Relaxed structures from a DFT study of a regular In-O bond near the interface of amorphous Al2O3 on amorphous InGaZnO4

They can include metastable forms and reference structures, such as a clean host or a free molecule. Learned potentials proposed many of the starting structures, and made any amorphous part.

A reaction's end (Al52Ga20H2In20O159Zn20), relaxed in r2SCAN:
273
Lattice="11 0 0 0 11 0 0 0 25.6374" pbc="T T T"
O 7.605 9.503 0.129
Ga 8.304 3.73 0.315
O 0.242 9.902 0.265
In 2.575 3.939 0.508
Zn 6.925 0.252 0.618
Zn 3.544 0.518 0.679
O 5.748 7.229 0.651
Ga 5.696 5.243 1.08
O 8.983 5.312 1.052
In 10.972 6.116 1.141
In 3.565 7.532 1.114
O 1.396 7.713 1.126
In 9.367 9.007 1.13
O 5.83 3.171 1.171
O 3.854 5.411 1.272
O 3.077 2.184 1.639
O 9.062 2.648 1.63
O 3.34 9.801 1.62
Zn 10.975 2.874 1.669
O 0.371 0.948 1.768
H 6.493 7.739 1.765
Zn 1.455 9.643 1.846
O 0.949 4.456 2.169
O 5.829 0.221 2.294
H 6.992 9.112 2.408
O 9.793 7.433 2.545
O 7.139 8.158 2.475
Ga 5.818 2.046 2.572
O 8.794 10.509 2.582
O 6.429 5.493 2.823
Zn 8.462 5.786 2.918
Ga 10.372 0.268 3.148
O 4.378 7.722 3.112
Ga 2.875 2.016 3.445
Zn 8.856 2.84 3.547
O 0.426 9.699 3.515
In 4.283 9.894 3.528
O 1.21 6.705 3.721
O 7.162 2.021 3.841
O 4.635 2.644 3.895
Zn 5.075 4.697 3.99
Ga 1.396 4.859 3.96
Ga 10.851 7.912 3.985
O 2.905 0.358 4.18
O 9.33 4.543 4.246
O 1.632 2.984 4.334
In 7.469 10.943 4.341
Zn 3.018 7.079 4.357
In 6.139 7.45 4.368
O 10.079 1.429 4.547
O 3.269 5.126 4.557
O 5.973 9.541 4.678
Zn 1.612 10.155 5.046
O 7.961 6.915 5.145
O 2.999 8.831 5.161
Ga 5.757 2.417 5.529
O 6.212 4.222 5.547
Zn 0.132 2.893 5.644
O 8.829 10.075 5.683
O 10.731 8.079 5.775
O 0.87 4.871 5.873
In 8.318 4.989 5.989
O 6.775 1.024 6.119
O 5.049 6.813 6.104
In 2.809 4.017 6.367
O 4.162 2.305 6.576
In 9.833 0.518 6.745
In 8.773 8.216 6.719
Zn 0.355 6.493 6.752
O 0.898 10.727 6.758
In 3.951 8.317 6.965
Zn 2.763 0.897 7.085
O 9.741 2.627 7.075
O 1.509 2.505 7.164
Zn 5.659 5.385 7.362
O 9.489 6.229 7.423
O 4.216 10.404 7.358
O 1.825 7.63 7.612
O 7.437 4.441 7.816
O 7.042 8.801 7.834
In 6.418 10.827 7.764
Ga 0.862 9.225 7.868
O 4 4.498 8.025
O 8.462 0.406 8.395
In 8.06 2.561 8.533
Ga 4.387 2.705 8.543
O 10.155 8.905 8.492
O 6.048 1.891 8.677
In 0.251 3.07 8.774
Zn 8.551 5.526 9.039
O 3.314 1.17 9.106
O 4.218 8.32 9.086
O 5.923 6.103 9.263
O 1.962 9.74 9.34
Ga 3.883 10.212 9.256
O 10.934 1.093 9.419
Zn 2.259 7.583 9.585
O 9.458 3.837 9.654
In 6.319 8.139 9.676
O 5.67 10.416 9.918
Zn 1.627 0.525 10.031
O 1.671 3.919 10.012
Ga 9.987 7.932 10.085
O 8.319 7.081 10.227
Ga 4.683 5.275 10.313
In 9.367 0.19 10.403
O 4.514 3.409 10.39
O 0.482 6.947 10.402
Zn 6.011 1.379 10.584
O 7.944 1.714 10.671
O 3.189 6.38 10.767
Ga 2.85 3.014 11.189
O 9.745 9.364 11.285
O 2.146 1.393 11.642
In 1.196 5.343 11.611
In 9.166 3.032 11.699
O 3.404 9.341 11.795
O 5.418 5.907 12.007
Zn 7.494 6.348 11.968
Ga 4.222 7.491 11.964
O 5.915 8.446 11.977
O 5.166 1.226 12.276
O 10.982 3.654 12.29
Zn 5.05 10.314 12.294
O 8.114 4.635 12.448
O 10.072 1.006 12.502
O 2.8 4.207 12.569
Ga 0.881 1.251 12.941
Ga 9.802 8.93 13.088
O 8.305 7.768 13.242
Ga 2.292 9.12 13.279
Zn 4.348 4.872 13.412
O 0.545 8.281 13.405
O 3.245 7.357 13.492
O 0.545 5.623 13.636
Ga 5.936 2.023 13.695
O 7.799 2.196 13.757
Ga 6.689 8.451 13.789
O 1.499 10.752 13.839
O 5.87 3.83 14.019
Al 0.053 3.997 14.088
Al 7.729 4.084 14.075
O 6.265 10.207 14.056
O 0.812 2.392 14.343
Al 0.636 6.996 14.641
O 9.505 9.978 14.564
In 9.315 1.094 14.755
O 9.41 3.816 14.853
O 7.445 5.598 15.052
O 3.09 9.248 15.08
O 5.717 7.618 15.225
O 4.111 5.7 15.325
Al 3.627 7.521 15.307
O 5.327 1.457 15.387
O 10.198 7.268 15.609
Al 1.911 10.457 15.581
O 1.964 6.78 15.733
Al 6.188 10.934 15.666
O 3.05 3.387 15.783
Al 5.804 5.713 15.83
O 0.667 4.257 16.005
Al 8.638 6.512 16.041
Al 1.379 2.506 16.064
Al 2.446 5.046 16.053
Al 9.813 9.01 16.051
O 7.834 0.319 16.212
O 2.226 0.991 16.29
O 8.167 8.27 16.335
O 0.458 9.69 16.35
Al 4.581 2.77 16.396
O 10.497 1.877 16.5
Al 9.776 3.575 16.67
O 5.717 4.121 16.777
O 5.52 9.76 16.789
Al 6.5 8.23 16.932
O 8.046 2.829 17.239
O 8.916 5.165 17.192
O 3.945 7.673 17.278
O 6.634 6.404 17.373
Al 7.255 4.35 17.621
O 2.725 10.18 17.716
Al 7.884 1.165 17.765
O 2.502 5.208 17.829
Al 4.177 9.319 17.84
O 4.272 1.952 17.916
O 1.524 2.591 18.036
Al 2.619 1.059 18.131
Al 0.983 9.6 18.06
Al 2.715 6.876 18.313
O 10.309 3.531 18.486
O 1.361 7.96 18.54
O 10.174 9.11 18.535
O 6.465 0.55 18.631
Al 10.865 1.798 18.621
Al 1.149 4.309 18.645
O 6.734 8.514 18.709
O 0.849 0.217 18.818
O 9.299 0.832 18.759
O 0.116 5.76 18.887
Al 9.45 5.065 19.204
Al 7.195 6.803 19.151
O 7.457 4.761 19.332
O 8.935 6.852 19.323
Al 10.69 7.455 19.262
Al 5.1 1.534 19.457
O 4.538 9.356 19.628
Al 9.467 10.312 19.643
Al 6.365 9.985 19.782
O 3.315 0.915 19.881
O 3.446 6.74 19.926
O 1.876 4.243 20.342
O 0.433 1.93 20.43
O 5.974 2.82 20.442
O 5.939 6.404 20.354
O 7.979 10.187 20.496
Al 0.958 0.211 20.706
Al 4.827 7.778 20.731
Al 6.148 4.637 20.787
O 2.056 9.768 20.845
O 5.55 0.371 20.866
O 9.763 4.72 20.931
Al 3.738 10.5 20.929
O 0.101 7.491 20.993
Al 2.941 5.484 21.053
O 10.432 10.376 21.074
Al 1.286 2.998 21.474
O 6.185 8.794 21.45
O 4.371 4.593 21.648
Al 6.591 1.673 21.803
Al 0.047 5.791 21.802
Al 1.651 8.182 21.771
O 3.596 8.219 22.006
Al 7.585 9.623 22.121
O 8.26 2.346 22.234
O 1.81 6.279 22.151
O 7.184 4.853 22.301
Al 8.878 4.199 22.386
O 0.985 0.485 22.521
O 2.678 2.463 22.507
O 0.41 3.963 22.632
O 3.842 10.94 22.741
Al 4.13 3.376 22.918
Al 10.596 10.25 22.866
O 6.978 0.113 22.986
O 9.052 9.078 22.972
O 5.599 2.401 23.115
O 9.784 5.944 23.08
Al 2.447 0.857 23.315
O 0.755 8.866 23.279
Al 4.124 7.91 23.637
Al 6.579 5.745 23.714
O 5.037 6.459 23.66
Al 5.333 10.845 23.704
Al 9.291 7.469 23.756
Al 8.7 1.72 23.854
O 9.989 0.528 24.175
O 9.305 3.535 24.198
O 7.589 7.154 24.161
O 5.347 9.139 24.209
Al 0.097 3.91 24.334
O 4.053 3.475 24.685
O 2.827 8.072 24.78
O 2.123 0.516 24.974
Al 5.699 2.633 25.016
Al 1.032 8.409 25.026
O 6.683 4.597 25.107
Al 6.569 8.244 25.105
O 5.173 0.807 25.199
O 7.496 1.947 25.163
O 1.013 5.126 25.194
O 10.259 7.658 25.234
O 0.555 2.557 25.363
Al 0.413 0.726 25.529

A reaction's end (Al52Ga20H2In20O159Zn20), relaxed in r2SCAN:
273
Lattice="11 0 0 0 11 0 0 0 25.6374" pbc="T T T"
O 7.566 9.453 0.217
O 0.316 9.879 0.174
Ga 8.316 3.712 0.323
In 2.583 3.923 0.511
Zn 6.893 0.237 0.664
Zn 3.537 0.527 0.7
O 5.714 7.2 0.674
In 9.476 8.983 0.874
Ga 5.703 5.287 1.077
O 8.976 5.298 1.078
In 10.973 6.093 1.136
In 3.576 7.499 1.112
O 1.397 7.687 1.091
O 5.838 3.174 1.186
O 3.851 5.375 1.31
O 9.096 2.627 1.621
O 3.309 9.805 1.613
O 0.416 0.927 1.727
O 3.086 2.181 1.683
Zn 10.997 2.864 1.66
Zn 1.433 9.59 1.823
H 6.839 8.977 2.135
O 0.951 4.457 2.164
O 8.958 10.547 2.294
O 5.753 0.214 2.393
O 9.752 7.495 2.436
Ga 5.747 2.071 2.593
O 6.398 5.539 2.84
H 8.404 9.818 2.75
Zn 8.46 5.794 2.945
O 7.274 8.879 2.994
Ga 10.454 0.274 3.132
O 4.264 7.72 3.13
Ga 2.804 2.024 3.488
Zn 8.811 2.808 3.527
O 0.425 9.689 3.51
In 4.083 9.853 3.573
O 1.142 6.72 3.721
O 7.145 1.961 3.794
O 4.573 2.656 3.927
Ga 10.767 7.919 3.934
Zn 5.003 4.743 4.001
Ga 1.346 4.876 3.972
In 6.128 7.444 4.145
O 2.777 0.368 4.236
O 1.543 3.008 4.337
O 9.319 4.498 4.251
In 7.045 10.863 4.331
O 10.094 1.429 4.488
Zn 2.95 7.077 4.486
O 3.201 5.133 4.603
O 7.938 6.864 4.971
O 5.597 9.469 4.984
Zn 1.517 10.119 5.16
O 2.898 8.812 5.266
O 8.641 10.083 5.43
O 6.182 4.232 5.504
Ga 5.633 2.479 5.568
Zn 0.083 2.984 5.675
O 10.555 8.123 5.71
O 0.804 4.941 5.902
In 8.247 4.979 5.957
O 5.093 6.781 5.972
O 6.607 1.042 6.078
In 9.674 0.556 6.471
In 2.733 4.139 6.478
In 8.58 8.239 6.541
O 4.087 2.426 6.643
In 4.46 8.589 6.726
Zn 0.177 6.555 6.76
O 0.701 10.76 6.786
O 9.67 2.644 7.016
Zn 2.685 1.006 7.144
O 1.444 2.576 7.199
Zn 5.622 5.444 7.336
O 4.151 10.587 7.35
O 9.289 6.345 7.395
O 1.482 7.654 7.686
O 6.86 8.845 7.698
O 7.373 4.434 7.786
In 6.329 10.948 7.794
Ga 0.747 9.313 7.976
O 3.988 4.588 8.095
O 8.411 0.434 8.181
In 8.064 2.589 8.532
Ga 4.365 2.765 8.612
O 6.042 1.949 8.729
O 10.031 9.119 8.706
In 0.201 3.095 8.828
O 4.196 8.357 8.875
Zn 8.42 5.566 9.035
O 3.277 1.248 9.149
O 5.952 6.148 9.238
Ga 3.81 10.217 9.209
Zn 2.302 7.483 9.405
O 1.932 9.826 9.359
O 10.903 1.194 9.629
O 9.391 3.864 9.65
In 6.266 8.186 9.66
O 5.634 10.412 9.854
O 1.663 3.961 10.008
In 9.35 10.942 10.041
Zn 1.622 0.574 10.13
O 8.271 7.126 10.242
Ga 9.966 7.926 10.185
Ga 4.692 5.321 10.291
O 4.51 3.464 10.425
O 0.457 6.942 10.419
Zn 6.079 1.323 10.615
O 8.037 1.525 10.603
O 3.228 6.462 10.709
Ga 2.834 3.066 11.206
O 9.74 9.388 11.364
In 1.15 5.372 11.621
O 2.17 1.447 11.718
In 9.184 2.862 11.722
O 3.389 9.37 11.812
O 5.434 5.944 11.988
Zn 7.519 6.296 11.975
Ga 4.22 7.528 11.956
O 5.899 8.498 11.954
O 5.181 1.24 12.272
O 10.953 3.68 12.263
O 8.117 4.548 12.398
Zn 4.997 10.339 12.384
O 2.795 4.305 12.542
O 10.097 1.074 12.769
Ga 0.919 1.279 13.035
O 8.305 7.746 13.247
Ga 9.794 8.95 13.155
Ga 2.282 9.114 13.297
Zn 4.349 4.925 13.399
O 0.545 8.282 13.443
O 3.258 7.352 13.49
Ga 5.91 2.059 13.705
O 0.541 5.627 13.672
O 7.763 2.192 13.77
Ga 6.691 8.443 13.766
O 1.532 10.757 13.878
O 5.86 3.869 14.021
Al 0.054 3.994 14.054
Al 7.751 4.065 14.053
O 6.252 10.197 14.059
O 0.987 2.518 14.345
Al 0.642 6.997 14.679
O 9.496 9.938 14.654
In 9.297 1.071 14.785
O 9.438 3.789 14.845
O 7.479 5.579 15.041
O 3.128 9.243 15.084
O 5.734 7.604 15.212
O 4.126 5.701 15.335
Al 3.655 7.516 15.308
O 5.312 1.452 15.385
Al 1.954 10.451 15.607
O 10.22 7.251 15.669
Al 6.183 10.931 15.663
O 3.076 3.402 15.833
Al 5.829 5.675 15.805
O 1.988 6.785 15.75
Al 1.416 2.519 16.085
O 0.673 4.265 16.114
Al 2.463 5.054 16.078
Al 8.649 6.499 16.053
Al 9.838 8.987 16.143
O 7.818 0.319 16.222
O 2.261 0.994 16.305
Al 4.595 2.761 16.418
O 8.177 8.244 16.366
O 0.508 9.666 16.359
O 10.54 1.865 16.482
Al 9.828 3.572 16.663
O 5.745 4.096 16.771
O 5.539 9.751 16.791
Al 6.504 8.207 16.924
O 8.075 2.809 17.241
O 8.931 5.143 17.195
O 3.973 7.67 17.29
O 6.644 6.378 17.362
Al 7.279 4.325 17.614
O 2.758 10.175 17.724
Al 7.894 1.154 17.773
O 4.302 1.939 17.937
O 2.539 5.21 17.853
Al 4.209 9.312 17.851
Al 2.648 1.052 18.142
O 1.55 2.571 18.061
Al 1.023 9.586 18.061
Al 2.742 6.877 18.321
O 10.325 3.507 18.491
O 10.172 9.089 18.482
Al 10.886 1.781 18.62
Al 1.155 4.303 18.609
O 1.381 7.952 18.561
O 6.485 0.53 18.65
O 9.32 0.807 18.749
O 6.736 8.491 18.711
O 0.864 0.193 18.822
O 0.121 5.747 18.864
Al 7.204 6.779 19.138
Al 9.461 5.042 19.188
Al 10.697 7.433 19.245
O 7.466 4.739 19.326
O 8.944 6.834 19.323
Al 5.123 1.514 19.476
O 4.563 9.346 19.639
Al 9.488 10.288 19.628
Al 6.39 9.965 19.785
O 3.339 0.896 19.898
O 3.466 6.737 19.937
O 1.871 4.241 20.331
O 0.446 1.901 20.436
O 5.958 6.383 20.354
O 5.995 2.799 20.459
O 8.006 10.162 20.498
Al 0.983 0.189 20.701
Al 4.854 7.76 20.733
Al 6.168 4.619 20.783
O 2.083 9.749 20.838
O 5.577 0.35 20.884
O 9.781 4.683 20.91
Al 3.765 10.475 20.941
Al 2.958 5.462 21.041
O 0.113 7.465 20.978
O 10.46 10.337 21.059
Al 1.301 2.986 21.457
O 6.21 8.772 21.461
O 4.384 4.569 21.64
Al 1.679 8.155 21.742
Al 6.606 1.655 21.817
Al 0.068 5.756 21.77
O 3.624 8.214 22.004
O 1.827 6.261 22.14
Al 7.601 9.612 22.126
O 8.276 2.323 22.245
O 7.205 4.83 22.299
Al 8.899 4.173 22.373
O 1.006 0.458 22.522
O 2.696 2.451 22.491
O 0.423 3.942 22.623
O 3.872 10.922 22.755
Al 4.146 3.36 22.918
Al 10.629 10.223 22.851
O 7.003 0.094 23.01
O 9.784 5.899 23.041
O 9.07 9.058 22.978
O 5.613 2.38 23.134
O 0.798 8.843 23.241
Al 2.475 0.848 23.298
O 5.066 6.431 23.631
Al 4.168 7.89 23.626
Al 6.606 5.719 23.714
Al 9.293 7.423 23.696
Al 5.356 10.822 23.731
Al 8.707 1.699 23.867
O 10.003 0.504 24.177
O 9.319 3.516 24.207
O 7.611 7.13 24.195
O 5.379 9.114 24.226
Al 0.111 3.899 24.323
O 4.059 3.456 24.689
O 2.87 8.032 24.767
O 2.165 0.538 24.962
Al 5.715 2.634 25.031
Al 1.097 8.359 24.965
O 6.692 4.573 25.109
O 10.322 7.598 25.135
O 5.196 0.785 25.238
O 7.507 1.925 25.184
O 1.02 5.117 25.186
Al 6.558 8.187 25.165
O 0.583 2.552 25.353
Al 0.454 0.724 25.492

A reaction's end (Al52Ga20H2In20O159Zn20), relaxed in r2SCAN:
273
Lattice="11 0 0 0 11 0 0 0 25.6374" pbc="T T T"
O 7.605 9.454 0.154
O 0.326 9.882 0.167
Ga 8.322 3.701 0.309
In 2.588 3.918 0.504
O 5.695 7.161 0.648
Zn 6.907 0.182 0.701
Zn 3.543 0.528 0.693
In 9.48 8.994 0.863
O 8.987 5.31 1.039
Ga 5.697 5.27 1.073
In 10.979 6.099 1.122
In 3.577 7.49 1.113
O 1.395 7.694 1.097
O 5.849 3.155 1.202
O 3.848 5.358 1.337
O 9.104 2.669 1.648
O 3.308 9.804 1.599
O 0.43 0.934 1.719
O 3.088 2.18 1.676
Zn 0.006 2.868 1.654
Zn 1.434 9.611 1.82
O 0.947 4.468 2.161
O 8.933 10.668 2.154
O 5.77 0.181 2.43
O 9.732 7.514 2.466
Ga 5.767 2.041 2.605
H 8.289 10.001 2.586
O 6.409 5.548 2.836
Zn 8.454 5.71 2.894
Ga 10.424 0.299 3.099
O 4.275 7.729 3.123
O 7.456 8.937 3.142
Ga 2.81 2.026 3.479
H 8.23 8.454 3.472
O 0.389 9.708 3.491
In 4.104 9.87 3.547
Zn 8.811 2.799 3.555
O 1.178 6.726 3.705
O 7.151 1.94 3.823
O 4.583 2.647 3.924
Ga 10.814 7.915 3.934
Zn 5.011 4.729 3.982
Ga 1.367 4.88 3.958
In 6.111 7.461 4.142
O 2.78 0.367 4.216
O 1.547 3.009 4.328
O 9.296 4.511 4.254
In 7.072 10.848 4.404
O 10.091 1.426 4.489
Zn 2.979 7.076 4.5
O 3.214 5.128 4.593
O 7.915 6.918 5.013
O 5.586 9.468 4.984
Zn 1.515 10.134 5.13
O 2.891 8.822 5.252
O 6.178 4.237 5.501
O 8.676 10.1 5.515
Ga 5.636 2.479 5.572
Zn 0.087 2.996 5.669
O 10.572 8.114 5.706
O 0.812 4.945 5.882
In 8.23 5.017 5.956
O 5.062 6.789 5.972
O 6.606 1.05 6.114
In 9.717 0.573 6.515
In 2.739 4.137 6.467
O 4.084 2.423 6.641
In 8.616 8.258 6.608
In 4.44 8.601 6.726
Zn 0.195 6.551 6.757
O 0.74 10.766 6.786
O 9.68 2.657 7.021
Zn 2.676 1.003 7.148
O 1.442 2.586 7.195
Zn 5.609 5.457 7.338
O 9.309 6.34 7.404
O 4.155 10.591 7.363
O 1.504 7.65 7.68
O 6.866 8.855 7.727
O 7.37 4.448 7.784
In 6.333 10.952 7.827
Ga 0.762 9.306 7.966
O 3.981 4.588 8.092
O 8.416 0.45 8.209
In 8.058 2.6 8.531
Ga 4.357 2.767 8.609
O 6.037 1.962 8.739
O 10.031 9.103 8.669
In 0.201 3.104 8.828
O 4.195 8.362 8.882
Zn 8.423 5.566 9.039
O 3.267 1.254 9.148
O 5.944 6.148 9.242
Ga 3.806 10.22 9.221
Zn 2.306 7.482 9.408
O 1.928 9.822 9.364
O 10.902 1.188 9.596
O 9.389 3.867 9.653
In 6.26 8.186 9.67
O 5.622 10.425 9.879
O 1.661 3.962 10.012
Zn 1.614 0.575 10.125
In 9.342 10.966 10.072
O 8.273 7.128 10.239
Ga 9.968 7.927 10.165
Ga 4.691 5.318 10.3
O 4.505 3.462 10.427
O 0.457 6.942 10.41
Zn 6.064 1.354 10.628
O 8.025 1.544 10.619
O 3.226 6.459 10.716
Ga 2.83 3.064 11.21
O 9.75 9.387 11.348
In 1.151 5.375 11.622
O 2.164 1.443 11.713
In 9.182 2.875 11.729
O 3.393 9.368 11.813
O 5.435 5.943 11.993
Zn 7.521 6.302 11.976
Ga 4.22 7.527 11.961
O 5.902 8.495 11.955
O 5.172 1.246 12.285
O 10.956 3.679 12.267
O 8.116 4.557 12.403
Zn 5.005 10.341 12.374
O 2.795 4.303 12.546
O 10.096 1.067 12.754
Ga 0.919 1.272 13.035
Ga 9.8 8.949 13.143
O 8.307 7.753 13.239
Ga 2.287 9.114 13.3
Zn 4.349 4.922 13.405
O 0.549 8.281 13.438
O 3.26 7.35 13.493
Ga 5.912 2.06 13.715
O 0.541 5.628 13.669
O 7.766 2.194 13.77
Ga 6.694 8.445 13.77
O 1.534 10.753 13.882
O 5.864 3.871 14.027
Al 0.061 3.993 14.06
Al 7.754 4.068 14.057
O 6.255 10.198 14.059
O 0.987 2.51 14.343
O 9.501 9.939 14.642
Al 0.645 6.997 14.677
In 9.299 1.071 14.782
O 9.44 3.787 14.844
O 7.484 5.581 15.043
O 3.13 9.24 15.086
O 5.739 7.604 15.213
O 4.13 5.699 15.338
Al 3.658 7.513 15.312
O 5.319 1.452 15.393
Al 1.958 10.447 15.613
O 1.99 6.782 15.748
O 10.222 7.25 15.664
Al 6.188 10.928 15.666
O 3.08 3.4 15.833
Al 5.834 5.673 15.807
Al 1.42 2.515 16.084
O 0.677 4.263 16.101
Al 2.466 5.051 16.078
Al 8.651 6.498 16.06
Al 9.841 8.988 16.13
O 7.825 0.314 16.221
O 2.266 0.991 16.306
Al 4.598 2.759 16.425
O 8.182 8.247 16.364
O 0.508 9.664 16.361
O 10.543 1.862 16.478
Al 9.83 3.567 16.663
O 5.749 4.096 16.776
O 5.543 9.747 16.793
Al 6.51 8.206 16.927
O 8.08 2.804 17.241
O 8.936 5.138 17.196
O 3.977 7.665 17.292
O 6.654 6.378 17.362
Al 7.285 4.319 17.617
O 2.76 10.168 17.721
Al 7.9 1.148 17.775
O 4.304 1.936 17.943
O 2.54 5.206 17.853
Al 4.212 9.307 17.855
Al 2.65 1.047 18.145
O 1.553 2.569 18.06
Al 1.023 9.58 18.064
Al 2.749 6.872 18.326
O 10.329 3.503 18.491
O 10.181 9.085 18.496
Al 10.892 1.778 18.624
Al 1.163 4.298 18.617
O 1.386 7.945 18.561
O 6.491 0.525 18.651
O 6.745 8.488 18.712
O 0.873 0.192 18.821
O 9.327 0.803 18.75
O 0.127 5.741 18.87
Al 7.211 6.775 19.141
Al 9.466 5.036 19.193
O 7.473 4.733 19.328
O 8.95 6.828 19.324
Al 10.704 7.429 19.251
Al 5.128 1.507 19.48
O 4.57 9.338 19.641
Al 9.494 10.286 19.634
Al 6.397 9.959 19.789
O 3.343 0.886 19.902
O 3.472 6.731 19.942
O 1.882 4.234 20.333
O 0.455 1.899 20.437
O 5.964 6.377 20.355
O 6.003 2.79 20.462
O 8.012 10.159 20.504
Al 0.995 0.185 20.701
Al 4.862 7.753 20.739
Al 6.172 4.611 20.786
O 2.09 9.742 20.837
O 5.582 0.341 20.886
O 9.785 4.678 20.915
Al 3.774 10.464 20.947
Al 2.968 5.455 21.046
O 0.12 7.458 20.983
O 10.469 10.338 21.061
Al 1.315 2.979 21.46
O 6.219 8.765 21.463
O 4.392 4.554 21.636
Al 1.688 8.149 21.745
Al 6.61 1.645 21.822
Al 0.075 5.751 21.776
O 3.633 8.215 22.009
O 1.837 6.257 22.142
Al 7.61 9.602 22.132
O 8.28 2.314 22.244
O 7.209 4.822 22.302
Al 8.9 4.164 22.374
O 1.021 0.454 22.52
O 2.709 2.447 22.494
O 0.438 3.942 22.621
Al 10.639 10.217 22.85
O 3.887 10.914 22.764
Al 4.16 3.354 22.925
O 7.01 0.086 23.015
O 9.793 5.892 23.05
O 9.082 9.045 22.973
O 5.622 2.369 23.142
O 0.811 8.842 23.242
Al 2.489 0.844 23.296
O 5.056 6.402 23.603
Al 4.176 7.872 23.63
Al 6.603 5.711 23.718
Al 9.289 7.414 23.703
Al 5.369 10.803 23.747
Al 8.707 1.684 23.866
O 10.014 0.501 24.17
O 9.326 3.51 24.201
O 7.608 7.117 24.201
O 5.384 9.094 24.239
Al 0.115 3.902 24.318
O 4.073 3.445 24.698
O 2.872 8.011 24.768
O 2.172 0.543 24.959
Al 5.732 2.615 25.043
Al 1.104 8.36 24.964
O 6.691 4.558 25.112
O 10.329 7.597 25.137
O 7.523 1.923 25.194
O 1.03 5.117 25.182
Al 6.569 8.181 25.195
O 5.218 0.768 25.256
O 0.586 2.556 25.348
Al 0.46 0.727 25.482
